Relaxed point defects in CsYGeS4 (P21)

Each is one defect in a periodic cell, named by the atoms that it adds and removes. Nearby atoms may have rearranged, and its site needn't be the most stable one. Unless it was free, the lattice is the bulk crystal's, which may come from another functional.

Y in place of one S atom (Cs8Ge8S31Y9, charge +2, atomic moments summing to 0.7 μB), relaxed in r2SCAN:
56
Lattice="-3.688 6.7765 -8.8291 -3.688 -6.7765 -8.8291 -12.9581 0 0.3608" pbc="T T T"
Cs -7.123 -0.001 -13.696
Cs -13.72 -0.173 -13.585
Cs -10.661 -3.438 -12.704
Cs -10.909 3.078 -12.708
Cs -16.784 3.408 -12.395
Cs -16.895 -3.303 -12.305
S -9.875 -0.197 -11.415
S -16.229 0.016 -11.186
S -6.294 5.043 -10.848
S -6.438 -1.63 -10.528
S -7.346 2.074 -10.451
S -6.254 -4.957 -10.433
S -13.095 -1.73 -10.308
S -13.115 4.983 -10.307
S -12.681 -5.142 -10.202
Ge -4.964 0.045 -10.127
Ge -11.515 -0.205 -9.993
S -12.63 1.717 -10.022
Y -8.725 4.217 -10.01
S -9.513 -3.852 -9.241
Y -8.235 -0.099 -9.116
S -16.003 2.773 -9.081
Y -8.167 -6.201 -9.028
S -15.921 -3.933 -9.009
Y -14.697 0.142 -8.853
Y -5.581 3.295 -8.516
Y -5.405 -3.158 -8.336
S -4.327 6.185 -8.264
S -10.549 5.936 -8.218
Y -12.039 -3.255 -8.129
S -4.168 -0.586 -8.126
S -10.688 -0.609 -7.985
Y -12.2 3.515 -7.925
S -7.625 4.888 -7.646
Ge -9.099 2.954 -7.472
Ge -8.7 -3.478 -7.194
Ge -15.182 -3.491 -6.961
S -7.398 -1.719 -6.981
S -7.401 1.575 -6.971
Ge -15.377 3.282 -7.009
S -7.173 -5.107 -6.871
S -13.891 -1.685 -6.812
S -14.103 5.115 -6.816
S -13.665 -5.113 -6.703
S -13.853 1.706 -6.603
S -4.195 3.294 -6.107
S -3.95 -3.45 -5.979
S -10.41 -3.56 -5.846
S -10.503 3.239 -5.78
Cs -3.312 0.049 -4.93
Cs -9.89 -0.073 -4.707
S -6.059 -0.388 -2.602
S -12.537 0.062 -2.423
Ge -1.294 -0.015 -1.446
Ge -7.873 -0.247 -1.265
Y -11.089 0.174 -0.05

Y in place of one S atom (Cs8Ge8S31Y9, charge +4, atomic moments summing to 0.6 μB), relaxed in r2SCAN:
56
Lattice="-3.688 6.7765 -8.8291 -3.688 -6.7765 -8.8291 -12.9581 0 0.3608" pbc="T T T"
S -14.52 -0.418 -16.69
Cs -7.3 -0.124 -13.781
Cs -13.566 0.128 -13.505
Cs -11.573 3.508 -12.803
Cs -10.557 -3.328 -12.584
Cs -16.996 3.203 -12.458
Cs -17.037 -3.579 -12.335
S -9.54 0.393 -11.318
S -16.165 -0.201 -11.237
S -6.403 -1.995 -10.722
S -6.272 1.53 -10.548
S -6.744 4.86 -10.493
S -12.697 -5.162 -10.363
S -6.447 -5.237 -10.409
S -12.889 -1.09 -10.363
Ge -4.986 -0.321 -10.381
Y -8.786 2.955 -10.309
S -13.288 5.041 -10.075
Ge -11.191 0.196 -9.814
S -11.404 2.401 -9.652
S -9.484 -3.97 -9.36
Y -7.982 -0.453 -9.182
S -15.999 -3.981 -9.108
S -16.011 2.75 -9.062
Y -14.912 0.116 -8.788
Y -5.522 3.442 -8.402
Y -5.491 -3.447 -8.331
Y -12.027 -3.232 -8.317
S -4.416 -0.625 -8.26
S -4.401 6.115 -8.25
S -10.432 -0.767 -8.024
S -7.93 2.017 -7.903
Y -12.274 3.957 -7.655
Ge -8.768 -3.541 -7.317
Ge -9.078 3.857 -7.211
Ge -15.207 -3.559 -7.066
S -7.349 -1.814 -7.016
Ge -15.378 3.2 -6.982
S -13.637 -5.116 -6.857
S -7.295 -5.139 -6.868
S -13.965 -1.712 -6.949
S -7.357 5.16 -6.864
S -13.723 1.71 -6.753
S -14.372 5.169 -6.635
S -4.186 3.053 -6.054
S -3.953 -3.581 -6.05
S -10.542 -3.463 -6.025
S -10.497 3.511 -5.605
Cs -3.413 -0.211 -4.898
Cs -10.328 0.079 -4.779
S -12.763 -0.262 -2.439
S -6.108 -0.95 -2.242
Ge -1.461 -0.22 -1.428
Ge -7.934 -0.283 -1.13
Y -4.568 0.101 -0.124
Y -11.193 0.186 -0.067

Y in place of one Cs atom (Cs7Ge8S32Y9, charge +2), relaxed in r2SCAN:
56
Lattice="-3.688 6.7765 -8.8291 -3.688 -6.7765 -8.8291 -12.9581 0 0.3608" pbc="T T T"
S -17.62 1.369 -15.523
Y -6.777 -0.106 -14.971
Cs -13.511 -0.007 -13.522
Cs -10.485 -3.336 -12.527
Cs -10.427 3.338 -12.53
Cs -16.899 -3.324 -12.344
Cs -16.923 3.262 -12.314
S -9.845 -0.044 -11.395
S -16.275 -0.077 -11.138
S -6.597 -1.701 -10.587
S -6.613 5.071 -10.586
S -6.4 -5.048 -10.489
S -13.037 5.063 -10.41
S -13.07 -1.68 -10.322
S -6.315 1.681 -10.329
Ge -5.064 -0.153 -10.181
S -12.794 -5.035 -10.147
S -12.87 1.72 -10.108
Ge -11.552 -0.067 -10.032
S -9.545 -3.943 -9.25
S -9.533 2.806 -9.204
S -16.06 -4.003 -9.095
Y -8.273 0.131 -9.099
S -16.148 2.725 -8.89
Y -14.76 0.066 -8.822
Y -5.639 -3.303 -8.429
Y -5.651 3.558 -8.374
S -4.3 6.2 -8.382
Y -11.947 -3.132 -8.21
S -4.281 -0.714 -8.164
Y -11.972 3.516 -8.17
S -10.788 -0.551 -8.003
S -10.757 6.174 -8.039
Ge -8.789 -3.506 -7.212
Ge -8.759 3.278 -7.182
Ge -15.296 -3.681 -7.058
S -7.484 -1.714 -7.065
S -7.52 5.123 -7.061
Ge -15.271 3.289 -6.972
S -14.036 5.151 -6.967
S -7.282 -5.12 -6.946
S -7.204 1.706 -6.873
S -14.068 -1.878 -6.756
S -13.802 1.699 -6.581
S -4.03 -4.169 -6.054
S -10.52 -3.472 -5.864
S -3.914 3.898 -5.885
S -10.485 3.308 -5.833
Cs -3.554 0.132 -4.932
Cs -9.725 -0.019 -4.748
S -12.696 -0.09 -2.581
S -6.171 -0.043 -2.611
Ge -1.453 -0.064 -1.601
Ge -7.847 -0.101 -1.215
Y -11.061 0.119 -0.381
Y -4.635 0.137 -0.278

Y in place of one Cs atom (Cs7Ge8S32Y9, charge +1, atomic moments summing to 0.6 μB), loosely relaxed in r2SCAN:
56
Lattice="-3.688 6.7765 -8.8291 -3.688 -6.7765 -8.8291 -12.9581 0 0.3608" pbc="T T T"
Y -6.778 -0.052 -14.93
Cs -13.53 -0.009 -13.546
Cs -10.484 -3.33 -12.541
Cs -10.468 3.313 -12.541
Cs -16.881 -3.33 -12.312
Cs -16.909 3.261 -12.329
S -9.813 -0.038 -11.426
S -16.25 -0.091 -11.123
S -6.614 5.051 -10.59
S -6.404 -5.069 -10.463
S -6.56 -1.73 -10.55
S -13.04 -1.667 -10.367
S -13.08 5.08 -10.411
S -6.275 1.661 -10.315
S -12.798 -5.026 -10.188
Ge -5.028 -0.181 -10.153
S -12.83 1.718 -10.107
Ge -11.511 -0.077 -10.049
S -9.583 -3.949 -9.278
S -9.535 2.802 -9.217
S -16.074 -4.013 -9.072
Y -8.242 0.106 -9.119
S -16.129 2.718 -8.883
Y -14.711 0.076 -8.791
Y -5.602 -3.383 -8.362
Y -5.633 3.549 -8.369
S -4.296 6.15 -8.382
Y -12.017 -3.136 -8.211
Y -11.982 3.54 -8.185
S -4.242 -0.735 -8.135
S -10.772 6.185 -8.069
S -10.711 -0.565 -8.04
Ge -8.822 -3.515 -7.249
Ge -8.761 3.264 -7.198
S -7.484 -1.746 -7.075
S -7.527 5.109 -7.079
S -7.37 -5.162 -6.957
Ge -15.248 3.344 -6.978
S -14.013 5.206 -6.979
Ge -15.424 -3.497 -6.935
S -7.21 1.693 -6.875
S -13.891 -1.709 -6.832
S -14.004 -5.279 -6.662
S -13.766 1.761 -6.589
S -4.252 -4.446 -5.951
S -10.538 -3.474 -5.883
S -3.91 3.889 -5.894
S -10.484 3.308 -5.846
Cs -3.441 0.13 -4.931
Cs -9.776 -0.042 -4.773
S -12.7 -0.09 -2.57
S -6.187 -0.063 -2.643
Ge -1.447 -0.085 -1.574
Ge -7.871 -0.104 -1.249
Y -4.653 0.126 -0.304
Y -11.084 0.215 -0.33

Y in place of one Ge atom (Cs8Ge7S32Y9, charge -1), loosely relaxed in r2SCAN:
56
Lattice="-3.688 6.7765 -8.8291 -3.688 -6.7765 -8.8291 -12.9581 0 0.3608" pbc="T T T"
Cs -7.089 0.036 -13.761
Cs -13.626 -0.052 -13.619
Cs -10.514 -3.411 -12.564
Cs -10.698 3.365 -12.564
Cs -16.995 -3.437 -12.364
Cs -16.814 3.258 -12.336
S -9.785 -0.05 -11.496
S -16.18 -0.151 -11.185
S -6.506 -1.759 -10.561
S -6.617 4.958 -10.567
S -6.458 -5.189 -10.452
S -12.992 -1.683 -10.395
S -13.143 5.083 -10.373
S -12.835 -5.048 -10.295
S -6.169 1.616 -10.34
Ge -4.933 -0.237 -10.198
S -12.749 1.713 -10.174
Ge -11.46 -0.108 -10.081
S -9.576 -4.01 -9.276
S -9.546 2.813 -9.261
S -16.265 -4.114 -9.17
Y -8.193 0.111 -9.16
S -16.022 2.791 -9.006
Y -14.615 0.182 -8.816
Y -5.545 3.514 -8.351
Y -5.694 -3.444 -8.345
S -4.333 6.166 -8.266
Y -12.018 -3.241 -8.184
S -4.121 -0.739 -8.177
Y -12.047 3.585 -8.184
S -10.583 -0.579 -8.121
S -10.788 6.177 -8.101
Ge -8.802 -3.54 -7.26
Ge -8.772 3.235 -7.243
S -7.517 -1.732 -7.121
S -7.517 5.055 -7.07
Y -15.379 -3.194 -6.976
Ge -15.247 3.374 -7.015
S -7.386 -5.218 -6.933
S -13.565 -1.394 -6.85
S -7.248 1.644 -6.918
S -14.008 5.2 -6.899
S -13.615 -5.075 -6.848
S -13.727 1.802 -6.672
S -4.009 3.362 -6.005
S -4.429 -3.505 -5.867
S -10.482 3.296 -5.87
S -10.459 -3.462 -5.843
Cs -3.457 -0.001 -4.866
Cs -10.007 -0.05 -4.788
S -6.211 -0.112 -2.649
S -12.698 -0.175 -2.486
Ge -1.43 -0.187 -1.466
Ge -7.923 -0.108 -1.278
Y -4.643 0.036 -0.32
Y -11.13 0.275 -0.091

Ge in place of one S atom (Cs8Ge9S31Y8, charge -2), loosely relaxed in r2SCAN:
56
Lattice="-3.688 6.7765 -8.8291 -3.688 -6.7765 -8.8291 -12.9581 0 0.3608" pbc="T T T"
S -14.533 -0.446 -16.816
Cs -7.182 -0.084 -13.789
Cs -13.446 -0.026 -13.537
Cs -10.533 -3.419 -12.552
Cs -10.651 3.383 -12.614
Cs -17.012 -3.444 -12.407
Cs -16.975 3.324 -12.35
S -9.868 -0.094 -11.458
S -16.231 -0.14 -11.291
S -6.542 -1.767 -10.632
S -6.582 4.995 -10.567
S -6.414 -5.166 -10.383
S -6.288 1.618 -10.441
S -13.068 5.095 -10.358
S -13.063 -1.687 -10.337
Ge -5.014 -0.189 -10.304
S -12.859 -5.046 -10.211
S -12.81 1.733 -10.164
Ge -11.535 -0.076 -10.041
Ge -9.302 3.098 -9.511
S -9.612 -3.995 -9.257
S -16.066 -4.002 -9.065
Y -8.288 0.301 -9.104
S -16.113 2.751 -9.046
Y -14.747 0.152 -8.908
Y -5.607 -3.289 -8.418
S -4.249 -0.663 -8.275
Y -5.734 3.449 -8.349
S -4.261 6.154 -8.289
Y -12.04 -3.247 -8.184
Y -11.837 3.581 -8.139
S -10.759 -0.587 -8.039
Ge -8.788 -3.509 -7.276
Ge -8.762 3.298 -7.265
S -7.513 -1.698 -7.125
Ge -15.261 3.246 -7.066
S -7.295 -5.122 -6.957
Ge -15.284 -3.525 -7.049
S -14.013 -1.71 -6.871
S -14.012 5.073 -6.917
S -7.389 5.113 -6.857
S -7.237 1.63 -6.795
S -13.761 -5.109 -6.727
S -13.744 1.656 -6.723
S -4.043 -3.506 -6.047
S -4.006 3.268 -6.042
S -10.474 -3.449 -5.852
S -10.454 3.376 -5.737
Cs -3.461 -0.06 -4.925
Cs -9.837 0.036 -4.764
S -6.188 -0.057 -2.607
S -12.605 -0.076 -2.473
Ge -1.38 -0.159 -1.468
Ge -7.879 -0.075 -1.219
Y -4.619 -0.137 -0.237
Y -11.088 0.11 -0.104

Ge in place of one S atom (Cs8Ge9S31Y8, charge -1, atomic moments summing to 0.5 μB), loosely relaxed in r2SCAN:
56
Lattice="-3.688 6.7765 -8.8291 -3.688 -6.7765 -8.8291 -12.9581 0 0.3608" pbc="T T T"
S -14.496 -0.475 -16.832
Cs -7.153 -0.067 -13.766
Cs -13.463 -0.048 -13.542
Cs -10.747 3.395 -12.66
Cs -10.524 -3.41 -12.555
Cs -17.005 -3.454 -12.39
Cs -16.963 3.316 -12.36
S -9.84 -0.089 -11.458
S -16.219 -0.144 -11.281
S -6.53 -1.756 -10.611
S -6.623 5.017 -10.55
S -6.369 -5.126 -10.402
S -6.269 1.625 -10.434
S -13.028 -1.693 -10.344
Ge -4.99 -0.179 -10.293
S -13.097 5.098 -10.344
S -12.844 -5.053 -10.209
S -12.797 1.724 -10.161
Ge -11.512 -0.084 -10.05
Ge -9.444 2.969 -9.535
S -9.578 -3.965 -9.261
S -16.044 -3.994 -9.069
Y -8.206 0.182 -9.128
S -16.097 2.764 -9.048
Y -14.731 0.143 -8.908
Y -5.566 -3.283 -8.396
S -4.242 -0.645 -8.262
Y -5.687 3.448 -8.35
S -4.284 6.17 -8.255
Y -12.031 -3.251 -8.184
Y -11.974 3.593 -8.112
S -10.708 -0.523 -8.045
Ge -8.767 -3.504 -7.265
Ge -8.815 3.258 -7.266
Ge -15.259 -3.522 -7.05
S -7.481 -1.701 -7.109
Ge -15.285 3.256 -7.054
S -7.476 5.087 -6.99
S -7.268 -5.117 -6.949
S -13.984 -1.706 -6.883
S -14.044 5.095 -6.892
S -7.264 1.63 -6.823
S -13.734 -5.106 -6.734
S -13.762 1.671 -6.716
S -4.014 -3.499 -6.046
S -4.034 3.274 -6.04
S -10.462 -3.458 -5.862
S -10.491 3.328 -5.759
Cs -3.439 -0.05 -4.927
Cs -9.848 0.012 -4.743
S -6.178 -0.082 -2.593
S -12.656 -0.114 -2.448
Ge -1.403 -0.161 -1.428
Ge -7.881 -0.09 -1.217
Y -4.609 0.046 -0.247
Y -11.098 0.127 -0.099

Ge in place of one Cs atom (Cs7Ge9S32Y8, charge +1), relaxed in r2SCAN:
56
Lattice="-3.688 6.7765 -8.8291 -3.688 -6.7765 -8.8291 -12.9581 0 0.3608" pbc="T T T"
S -17.781 1.407 -15.449
Ge -6.485 -0.152 -15.029
Cs -13.525 -0.001 -13.554
Cs -10.348 -3.331 -12.55
Cs -10.376 3.321 -12.535
Cs -17.096 -3.335 -12.373
Cs -17.108 3.263 -12.363
S -9.802 -0.038 -11.427
S -16.297 -0.08 -11.226
S -6.594 -1.698 -10.547
S -6.381 -5.072 -10.384
S -13.034 -1.658 -10.426
S -13.056 5.087 -10.355
S -6.542 5.072 -10.449
S -6.332 1.702 -10.327
Ge -5.067 -0.12 -10.237
S -12.836 1.746 -10.217
S -12.815 -5.043 -10.095
Ge -11.526 -0.04 -10.104
S -9.506 -3.95 -9.26
S -9.539 2.828 -9.216
S -16.092 -4.012 -9.095
Y -8.271 0.131 -9.111
S -16.065 2.809 -9.047
Y -14.745 0.102 -8.935
Y -5.63 -3.227 -8.365
Y -11.907 -3.071 -8.304
Y -5.591 3.444 -8.288
S -4.252 -0.605 -8.222
Y -11.971 3.506 -8.209
S -4.281 6.206 -8.165
S -10.793 -0.507 -8.052
S -10.767 6.171 -8.002
Ge -8.802 -3.516 -7.2
Ge -8.786 3.268 -7.173
Ge -15.378 -3.556 -7.065
S -7.548 -1.691 -7.037
Ge -15.295 3.171 -7.032
S -7.501 5.071 -7.026
S -7.297 -5.111 -6.889
S -13.979 -1.854 -6.897
S -7.287 1.656 -6.855
S -14.111 5.108 -6.871
S -13.704 1.675 -6.732
S -4.093 -3.558 -6.046
S -3.989 3.298 -5.987
S -10.585 -3.478 -5.913
S -10.526 3.307 -5.844
Cs -3.433 -0.099 -4.905
Cs -9.82 -0.03 -4.728
S -6.156 -0.057 -2.561
S -12.684 -0.092 -2.475
Ge -1.394 -0.058 -1.429
Ge -7.847 -0.091 -1.178
Y -11.098 0.111 -0.255
Y -4.608 0.113 -0.224

Ge in place of one Y atom (Cs8Ge9S32Y7, charge +1), loosely relaxed in r2SCAN:
56
Lattice="-3.688 6.7765 -8.8291 -3.688 -6.7765 -8.8291 -12.9581 0 0.3608" pbc="T T T"
S -14.695 -0.03 -16.841
Cs -7.015 -0.195 -13.746
Cs -13.671 0.19 -13.581
Cs -10.421 -3.352 -12.559
Cs -10.316 3.295 -12.499
Cs -16.813 -3.566 -12.42
Cs -16.972 3.305 -12.431
S -16.363 -0.027 -11.258
S -6.291 -2.102 -10.852
S -9.385 -0.189 -10.886
S -6.551 4.826 -10.54
S -13.031 -5.125 -10.422
S -12.741 1.691 -10.374
S -13.02 5.002 -10.355
S -6.469 -5.327 -10.345
Ge -5.088 -0.405 -10.248
S -12.71 -1.674 -10.092
S -6.572 1.34 -10.058
Ge -11.363 0.045 -9.899
S -9.679 -3.923 -9.421
S -9.499 3.851 -9.245
S -16.065 -4.156 -9.094
S -16.089 2.649 -9.073
Y -14.751 0.031 -8.967
Ge -8.343 0.337 -8.805
Y -5.562 -3.372 -8.516
S -4.213 -0.801 -8.267
Y -5.535 3.478 -8.297
Y -12.156 -3.751 -8.191
Y -12.011 3.46 -8.187
S -4.272 6.056 -8.23
S -10.491 0.626 -7.927
Ge -8.922 -3.318 -7.482
S -7.589 -1.442 -7.54
Ge -8.821 3.63 -7.165
Ge -15.339 -3.653 -7.061
Ge -15.249 3.111 -7.078
S -13.982 -1.906 -6.965
S -7.497 1.81 -6.996
S -7.404 -4.806 -6.923
S -13.991 4.926 -6.927
S -7.346 5.252 -6.894
S -13.695 1.519 -6.82
S -13.893 -5.315 -6.701
S -4.107 -3.606 -6.086
S -10.564 -3.151 -6.047
S -3.975 3.116 -6.027
S -10.515 3.57 -5.806
Cs -3.288 -0.198 -4.923
Cs -9.885 0.01 -4.674
S -6.223 -0.067 -2.67
S -12.689 -0.212 -2.445
Ge -1.42 -0.294 -1.411
Ge -7.942 -0.058 -1.312
Y -4.751 -0.075 -0.306
Y -11.12 -0.03 -0.139

Ge in place of one Y atom (Cs8Ge9S32Y7, charge -1), loosely relaxed in r2SCAN:
56
Lattice="-3.688 6.7765 -8.8291 -3.688 -6.7765 -8.8291 -12.9581 0 0.3608" pbc="T T T"
Cs -7.056 -0.066 -13.688
Cs -13.562 0.006 -13.544
Cs -10.512 3.363 -12.555
Cs -10.374 -3.344 -12.459
Cs -16.856 -3.44 -12.326
Cs -16.981 3.342 -12.345
S -9.854 0.022 -11.398
S -16.328 -0.014 -11.223
S -6.383 -1.908 -10.706
S -6.617 5.011 -10.515
S -6.369 -5.145 -10.372
S -13.074 -1.71 -10.401
S -6.396 1.64 -10.356
S -13.089 5.062 -10.361
S -12.838 -5.073 -10.179
Ge -5.12 -0.194 -10.232
S -12.847 1.711 -10.195
Ge -11.561 -0.111 -10.026
S -9.594 -3.999 -9.178
Ge -8.436 0.499 -9.172
S -9.543 2.857 -9.204
S -16.059 -4.036 -9.026
S -16.087 2.78 -9.021
Y -14.78 0.119 -8.916
Y -5.603 -3.258 -8.373
Y -5.601 3.473 -8.318
Y -12.043 -3.204 -8.151
S -4.283 -0.621 -8.225
Y -12.074 3.5 -8.167
S -4.292 6.15 -8.202
S -10.89 -0.565 -7.993
S -10.791 6.159 -8.034
Ge -8.76 -3.471 -7.182
Ge -8.77 3.294 -7.151
Ge -15.28 -3.551 -7.015
S -7.454 -1.723 -7.036
Ge -15.28 3.25 -7.018
S -7.522 5.12 -7.031
S -7.296 -5.137 -6.894
S -14.036 -1.717 -6.875
S -14.007 5.068 -6.876
S -7.255 1.731 -6.825
S -13.732 -5.12 -6.704
S -13.758 1.66 -6.708
S -4.031 -3.533 -6.01
S -4.021 3.277 -5.997
S -10.491 -3.442 -5.814
S -10.521 3.315 -5.836
Cs -3.418 -0.08 -4.911
Cs -9.723 -0.034 -4.783
S -6.178 -0.077 -2.586
S -12.648 -0.129 -2.398
Ge -1.403 -0.175 -1.387
Ge -7.888 -0.114 -1.213
Y -4.624 0.132 -0.232
Y -11.095 0.122 -0.07

One Cs vacancy (Cs17Ge18S72Y18, charge -1), relaxed in r2SCAN:
125
Lattice="10.167 6.7765 8.6487 6.4791 -13.553 -0.1804 15.7492 0 -9.3702" pbc="T T T"
Y 20.368 -10.054 -9.074
S 15.156 -0.581 -8.746
Ge 17.145 -3.507 -7.978
S 18.409 -8.475 -7.808
S 18.426 -1.701 -7.823
S 18.659 -5.119 -7.667
S 18.635 -11.895 -7.643
S 21.928 -10.249 -6.775
S 15.447 -3.532 -6.608
Cs 22.527 -6.808 -5.654
Cs 16.111 -6.849 -5.461
Cs 9.622 -0.036 -5.275
Cs 25.407 -10.31 -4.654
Cs 18.921 -3.314 -4.49
Cs 19.305 -10.275 -4.449
Cs 12.643 -10.197 -4.269
Cs 12.811 -3.364 -4.276
S 26.222 -6.918 -3.52
S 19.746 -6.853 -3.342
S 19.77 -0.087 -3.3
S 13.294 -6.856 -3.153
S 13.278 -0.094 -3.11
S 6.809 -0.08 -2.976
S 23.017 -1.729 -2.454
S 22.993 -8.508 -2.433
S 23.02 5.045 -2.443
S 16.538 -8.506 -2.264
S 23.256 -5.09 -2.302
S 23.256 1.693 -2.287
S 16.523 -1.728 -2.237
S 10.07 -8.492 -2.105
Ge 24.521 -6.915 -2.139
S 16.763 -5.081 -2.1
S 10.053 -1.727 -2.07
Ge 24.526 -0.124 -2.145
S 16.765 1.699 -2.058
S 10.296 -11.858 -1.959
Ge 18.043 -6.897 -1.963
Ge 18.032 -0.123 -1.961
S 10.308 -5.072 -1.936
S 10.299 1.696 -1.917
Ge 11.581 -6.889 -1.785
Ge 11.573 -0.128 -1.751
Ge 5.089 -0.119 -1.61
S 26.506 -3.976 -1.327
S 26.522 2.803 -1.347
Y 27.792 -6.659 -1.191
Y 27.795 0.129 -1.198
S 20.02 -3.97 -1.149
S 20.024 2.808 -1.134
S 13.556 -10.747 -0.96
Y 21.302 -6.645 -1.008
Y 21.305 0.132 -0.993
S 13.551 -3.976 -0.942
S 13.544 2.797 -0.926
S 7.082 -10.751 -0.792
Y 14.834 -6.654 -0.816
S 7.082 -3.97 -0.783
Y 14.832 0.114 -0.809
Y 8.36 -6.645 -0.651
Y 8.354 0.129 -0.64
Y 1.866 0.126 -0.441
Y 24.037 -3.263 -0.267
Y 24.058 3.524 -0.248
Y 17.551 -10.036 -0.071
S 25.313 -7.357 -0.122
Y 17.555 -3.244 -0.074
S 25.328 -0.592 -0.135
Y 17.554 3.511 -0.055
Y 11.076 -10.036 0.083
S 18.834 -7.355 0.052
Y 11.077 -3.257 0.109
S 18.833 -0.584 0.062
S 12.364 -7.354 0.232
Y 4.597 -3.262 0.266
S 12.347 -0.592 0.271
S 5.89 -7.358 0.406
S 5.881 -0.582 0.406
Ge 27.3 -3.516 0.691
Ge 20.814 -3.508 0.866
Ge 20.822 3.269 0.878
S 22.083 -8.468 1.043
S 22.096 -1.696 1.031
S 22.094 5.085 1.031
Ge 14.332 -10.29 1.061
Ge 14.341 -3.525 1.075
Ge 14.337 3.262 1.087
Ge 7.877 -10.304 1.228
S 15.607 -8.472 1.22
S 22.322 -5.115 1.176
Ge 7.859 -3.51 1.236
S 15.608 -1.705 1.243
S 22.33 1.668 1.198
S 9.14 -8.468 1.373
S 15.856 -5.127 1.371
S 9.129 -1.692 1.403
S 15.841 1.658 1.406
S 9.425 -11.877 1.499
S 9.37 -5.115 1.546
S 9.365 1.66 1.556
S 25.583 -3.484 2.059
S 19.116 -3.474 2.253
S 19.114 3.305 2.258
S 12.621 -10.254 2.427
S 12.627 -3.501 2.443
S 12.618 3.306 2.449
S 6.147 -3.479 2.605
Cs 19.734 -6.809 3.359
Cs 19.77 -0.023 3.375
Cs 13.254 -6.832 3.544
Cs 13.263 -0.04 3.557
Cs 6.743 -0.04 3.715
Cs 16.323 -3.438 4.558
Cs 16.341 3.359 4.571
Cs 9.844 -3.436 4.733
Cs 9.831 3.348 4.728
S 16.965 -6.873 5.684
S 16.976 -0.093 5.669
S 10.483 -0.094 5.844
S 13.757 -1.733 6.741
S 13.757 5.047 6.726
S 13.989 -5.091 6.903
S 13.99 1.691 6.874
Ge 15.263 -0.125 7.041
Ge 15.269 -6.913 7.079
